Relaxed structures from a DFT study of these cases:
- Ag (Fm-3m)
- pseudomorphic Ag on Pt(100)

They can include metastable forms and reference structures, such as a clean host or a free molecule. Learned potentials proposed many of the starting structures, and made any amorphous part.

A clean slab (Pt9), relaxed in r2SCAN+rVV10 with the first 2 atoms held:
9
Lattice="2.7759 0 0 0 2.7759 0 0 0 37.7" pbc="T T F"
Pt 0 0 2
Pt 1.388 1.388 3.963
Pt 0 0 5.911
Pt 1.388 1.388 7.874
Pt 0 0 9.844
Pt 1.388 1.388 11.814
Pt 0 0 13.778
Pt 1.388 1.388 15.727
Pt 0 0 17.642

Whole layers (AgPt9, net moment 1.4 μB), relaxed in r2SCAN+rVV10 with the first 2 atoms held:
10
Lattice="2.7759 0 0 0 2.7759 0 0 0 37.7" pbc="T T F"
Pt 0 0 2
Pt 1.388 1.388 3.963
Pt 0 0 5.911
Pt 1.388 1.388 7.875
Pt 0 0 9.845
Pt 1.388 1.388 11.811
Pt 0.001 0.001 13.772
Pt 1.389 1.389 15.73
Pt 0.001 0.001 17.7
Ag 1.389 1.389 19.749

A clean slab (Pt9), relaxed in PBEsol with the first 2 atoms held:
9
Lattice="2.7707 0 0 0 2.7707 0 0 0 37.6299" pbc="T T F"
Pt 0 0 1.996
Pt 1.385 1.385 3.955
Pt 0 0 5.899
Pt 1.385 1.385 7.857
Pt 0 0 9.822
Pt 1.385 1.385 11.786
Pt 0 0 13.746
Pt 1.385 1.385 15.693
Pt 0 0 17.597

Whole layers (AgPt9), relaxed in PBEsol with the first 2 atoms held:
10
Lattice="2.7707 0 0 0 2.7707 0 0 0 37.6299" pbc="T T F"
Pt 0 0 1.996
Pt 1.385 1.385 3.955
Pt 0 0 5.9
Pt 1.386 1.386 7.859
Pt 0 0 9.823
Pt 1.386 1.386 11.784
Pt 0 0 13.741
Pt 1.386 1.386 15.696
Pt 0 0 17.656
Ag 1.386 1.386 19.685

A clean slab (Pt9), relaxed in rev-vdW-DF2 with the first 2 atoms held:
9
Lattice="2.7964 0 0 0 2.7964 0 0 0 37.9786" pbc="T T F"
Pt 0 0 2.015
Pt 1.398 1.398 3.992
Pt 0 0 5.954
Pt 1.398 1.398 7.93
Pt 0 0 9.912
Pt 1.398 1.398 11.894
Pt 0 0 13.872
Pt 1.398 1.398 15.836
Pt 0 0 17.765

Whole layers (AgPt9), relaxed in rev-vdW-DF2 with the first 2 atoms held:
10
Lattice="2.7964 0 0 0 2.7964 0 0 0 37.9786" pbc="T T F"
Pt 0 0 2.015
Pt 1.398 1.398 3.992
Pt 0 0 5.955
Pt 1.398 1.398 7.931
Pt 0 0 9.914
Pt 1.399 1.399 11.893
Pt 0 0 13.868
Pt 1.399 1.399 15.841
Pt 0.001 0.001 17.823
Ag 1.399 1.399 19.884

A clean slab (Pt9), relaxed in RPBE with the first 2 atoms held:
9
Lattice="2.8235 0 0 0 2.8235 0 0 0 38.3462" pbc="T T F"
Pt 0 0 2.034
Pt 1.412 1.412 4.031
Pt 0 0 6.01
Pt 1.412 1.412 8.005
Pt 0 0 10.007
Pt 1.412 1.412 12.009
Pt 0 0 14.006
Pt 1.412 1.412 15.988
Pt 0 0 17.933

Whole layers (AgPt9), relaxed in RPBE with the first 2 atoms held:
10
Lattice="2.8235 0 0 0 2.8235 0 0 0 38.3462" pbc="T T F"
Pt 0 0 2.034
Pt 1.412 1.412 4.031
Pt 2.823 2.823 6.011
Pt 1.411 1.411 8.007
Pt 2.823 2.823 10.009
Pt 1.411 1.411 12.008
Pt 2.822 2.822 14.002
Pt 1.41 1.41 15.994
Pt 2.822 2.822 17.993
Ag 1.41 1.41 20.097

Whole layers (Ag2Pt9, net moment 1.4 μB), relaxed in r2SCAN+rVV10 with the first 2 atoms held:
11
Lattice="2.7759 0 0 0 2.7759 0 0 0 37.7" pbc="T T F"
Pt 0 0 2
Pt 1.388 1.388 3.963
Pt 2.776 2.776 5.913
Pt 1.387 1.387 7.878
Pt 2.775 2.775 9.848
Pt 1.386 1.386 11.814
Pt 2.774 2.774 13.774
Pt 1.386 1.386 15.735
Pt 2.774 2.774 17.703
Ag 1.386 1.386 19.785
Ag 2.774 2.774 21.896

Whole layers (Ag2Pt9), relaxed in PBEsol with the first 2 atoms held:
11
Lattice="2.7707 0 0 0 2.7707 0 0 0 37.6299" pbc="T T F"
Pt 0 0 1.996
Pt 1.385 1.385 3.955
Pt 0 0 5.901
Pt 1.385 1.385 7.86
Pt 2.77 2.77 9.823
Pt 1.385 1.385 11.785
Pt 2.77 2.77 13.742
Pt 1.384 1.384 15.699
Pt 2.77 2.77 17.656
Ag 1.384 1.384 19.724
Ag 2.769 2.769 21.806

Whole layers (Ag2Pt9), relaxed in rev-vdW-DF2 with the first 2 atoms held:
11
Lattice="2.7964 0 0 0 2.7964 0 0 0 37.9786" pbc="T T F"
Pt 0 0 2.015
Pt 1.398 1.398 3.992
Pt 0 0 5.955
Pt 1.398 1.398 7.933
Pt 2.796 2.796 9.914
Pt 1.397 1.397 11.894
Pt 2.795 2.795 13.869
Pt 1.397 1.397 15.844
Pt 2.795 2.795 17.823
Ag 1.397 1.397 19.917
Ag 2.795 2.795 22.045

Whole layers (Ag2Pt9), relaxed in RPBE with the first 2 atoms held:
11
Lattice="2.8235 0 0 0 2.8235 0 0 0 38.3462" pbc="T T F"
Pt 0 0 2.034
Pt 1.412 1.412 4.031
Pt 0 0 6.012
Pt 1.411 1.411 8.008
Pt 2.823 2.823 10.01
Pt 1.411 1.411 12.009
Pt 2.823 2.823 14.003
Pt 1.411 1.411 15.998
Pt 2.822 2.822 17.995
Ag 1.411 1.411 20.137
Ag 2.822 2.822 22.35

Whole layers (Ag3Pt9, net moment 1.4 μB), relaxed in r2SCAN+rVV10 with the first 2 atoms held:
12
Lattice="2.7759 0 0 0 2.7759 0 0 0 37.7" pbc="T T F"
Pt 0 0 2
Pt 1.388 1.388 3.963
Pt 0 0 5.913
Pt 1.388 1.388 7.879
Pt 0.001 0.001 9.849
Pt 1.389 1.389 11.814
Pt 0.002 0.002 13.774
Pt 1.39 1.39 15.735
Pt 0.002 0.002 17.706
Ag 1.39 1.39 19.781
Ag 0.002 0.002 21.918
Ag 1.39 1.39 24.034

Whole layers (Ag3Pt9), relaxed in PBEsol with the first 2 atoms held:
12
Lattice="2.7707 0 0 0 2.7707 0 0 0 37.6299" pbc="T T F"
Pt 0 0 1.996
Pt 1.385 1.385 3.955
Pt 0 0 5.902
Pt 1.386 1.386 7.861
Pt 0.001 0.001 9.825
Pt 1.386 1.386 11.787
Pt 0.001 0.001 13.744
Pt 1.387 1.387 15.702
Pt 0.002 0.002 17.662
Ag 1.387 1.387 19.723
Ag 0.002 0.002 21.84
Ag 1.387 1.387 23.921

Whole layers (Ag3Pt9), relaxed in rev-vdW-DF2 with the first 2 atoms held:
12
Lattice="2.7964 0 0 0 2.7964 0 0 0 37.9786" pbc="T T F"
Pt 0 0 2.015
Pt 1.398 1.398 3.992
Pt 0 0 5.956
Pt 1.399 1.399 7.933
Pt 0.001 0.001 9.915
Pt 1.399 1.399 11.894
Pt 0.001 0.001 13.869
Pt 1.399 1.399 15.845
Pt 0.001 0.001 17.826
Ag 1.399 1.399 19.912
Ag 0.001 0.001 22.064
Ag 1.399 1.399 24.195

Whole layers (Ag3Pt9), relaxed in RPBE with the first 2 atoms held:
12
Lattice="2.8235 0 0 0 2.8235 0 0 0 38.3462" pbc="T T F"
Pt 0 0 2.034
Pt 1.412 1.412 4.031
Pt 0 0 6.011
Pt 1.412 1.412 8.007
Pt 0 0 10.009
Pt 1.412 1.412 12.007
Pt 0 0 14.001
Pt 1.412 1.412 15.996
Pt 0 0 17.995
Ag 1.411 1.411 20.132
Ag 2.823 2.823 22.372
Ag 1.411 1.411 24.587

Whole layers (AgPt9, net moment 1.4 μB), relaxed in r2SCAN+rVV10 with the first 2 atoms held:
10
Lattice="2.7759 0 0 0 2.7759 0 0 0 37.7" pbc="T T F"
Pt 0 0 2
Pt 1.388 1.388 3.963
Pt 0 0 5.913
Pt 1.388 1.388 7.877
Pt 0 0 9.843
Pt 1.388 1.388 11.806
Pt 0 0 13.767
Pt 1.388 1.388 15.724
Ag 0 0 17.82
Pt 1.388 1.388 19.875

Whole layers (AgPt9), relaxed in PBEsol with the first 2 atoms held:
10
Lattice="2.7707 0 0 0 2.7707 0 0 0 37.6299" pbc="T T F"
Pt 0 0 1.996
Pt 1.385 1.385 3.955
Pt 0 0 5.902
Pt 1.385 1.385 7.862
Pt 0 0 9.824
Pt 1.385 1.385 11.783
Pt 0 0 13.742
Pt 1.385 1.385 15.691
Ag 0 0 17.768
Pt 1.385 1.385 19.799

Whole layers (AgPt9), relaxed in rev-vdW-DF2 with the first 2 atoms held:
10
Lattice="2.7964 0 0 0 2.7964 0 0 0 37.9786" pbc="T T F"
Pt 0 0 2.015
Pt 1.398 1.398 3.992
Pt 0 0 5.957
Pt 1.398 1.398 7.935
Pt 0 0 9.915
Pt 1.398 1.398 11.892
Pt 0 0 13.869
Pt 1.398 1.398 15.838
Ag 0 0 17.945
Pt 1.398 1.398 20.013

Whole layers (AgPt9), relaxed in RPBE with the first 2 atoms held:
10
Lattice="2.8235 0 0 0 2.8235 0 0 0 38.3462" pbc="T T F"
Pt 0 0 2.034
Pt 1.412 1.412 4.031
Pt 0 0 6.013
Pt 1.412 1.412 8.009
Pt 0 0 10.009
Pt 1.412 1.412 12.004
Pt 0 0 14
Pt 1.412 1.412 15.986
Ag 0 0 18.149
Pt 1.412 1.412 20.263
